Relaxed structures: P-3m1 SiTe2(0001) on F-43m AlAs(110)

13 cells of SiTe2(0001) on 7 of AlAs(110), with [5-4-10] along [1-11]; the film is strained by +0.7% and −2.2% in the plane and +1.1% along its normal. The learned potential PET-MAD placed the film on the substrate, for up to three pairs of terminations. DFT then relaxed up to 6 Å on each side of the interface, with the rest of the substrate held and the rest of the film rigid, and the same atoms of each slab alone.

The strained slab of P-3m1 SiTe2(0001) alone (26 Si and 52 Te atoms), relaxed in r2SCAN+rVV10:
78
Lattice="-8.0146 5.6672 0 -12.0219 -11.3344 0 0 0 23.04" pbc="T T F"
Te -13.559 -8.66 6.496
Te -9.86 -8.225 6.497
Te -19.416 -6.044 6.495
Te -15.716 -5.608 6.494
Te -12.018 -5.173 6.496
Te -8.319 -4.737 6.496
Te -4.62 -4.302 6.496
Te -14.175 -2.121 6.495
Te -10.476 -1.685 6.496
Te -6.777 -1.248 6.495
Te -3.078 -0.813 6.496
Te -8.935 1.802 6.495
Te -5.236 2.238 6.496
Si -11.589 -9.541 8.105
Si -17.445 -6.924 8.105
Si -13.747 -6.489 8.106
Si -10.047 -6.053 8.106
Si -6.348 -5.617 8.105
Si -15.903 -3.437 8.106
Si -12.205 -3.002 8.106
Si -8.505 -2.566 8.106
Si -4.806 -2.13 8.105
Si -10.663 0.486 8.106
Si -6.965 0.922 8.106
Si -3.265 1.358 8.106
Si -9.122 3.973 8.105
Te -15.472 -7.8 9.72
Te -11.774 -7.364 9.718
Te -8.073 -6.928 9.72
Te -17.63 -4.748 9.719
Te -13.931 -4.313 9.721
Te -10.231 -3.877 9.719
Te -6.532 -3.441 9.72
Te -12.39 -0.826 9.719
Te -8.69 -0.39 9.72
Te -4.991 0.046 9.719
Te -1.292 0.482 9.719
Te -10.848 2.662 9.72
Te -7.149 3.099 9.72
Te -13.524 -8.689 13.186
Te -9.825 -8.253 13.186
Te -19.381 -6.074 13.186
Te -15.682 -5.638 13.186
Te -11.983 -5.202 13.186
Te -8.284 -4.766 13.186
Te -14.141 -2.15 13.186
Te -10.442 -1.714 13.186
Te -6.743 -1.278 13.186
Te -3.044 -0.842 13.186
Te -12.6 1.337 13.186
Te -8.901 1.773 13.186
Te -5.202 2.209 13.186
Si -11.563 -9.559 14.825
Si -17.419 -6.943 14.825
Si -13.72 -6.507 14.825
Si -10.021 -6.071 14.825
Si -6.322 -5.635 14.825
Si -15.878 -3.455 14.825
Si -12.179 -3.019 14.825
Si -8.48 -2.583 14.825
Si -4.781 -2.148 14.825
Si -10.638 0.468 14.825
Si -6.939 0.904 14.825
Si -3.24 1.34 14.825
Si -9.097 3.956 14.825
Te -15.453 -7.824 16.444
Te -11.754 -7.388 16.444
Te -8.055 -6.952 16.444
Te -17.611 -4.772 16.444
Te -13.912 -4.336 16.444
Te -10.213 -3.9 16.444
Te -6.514 -3.464 16.444
Te -12.371 -0.849 16.444
Te -8.672 -0.413 16.444
Te -4.973 0.023 16.444
Te -1.274 0.459 16.444
Te -10.83 2.639 16.444
Te -7.13 3.075 16.444
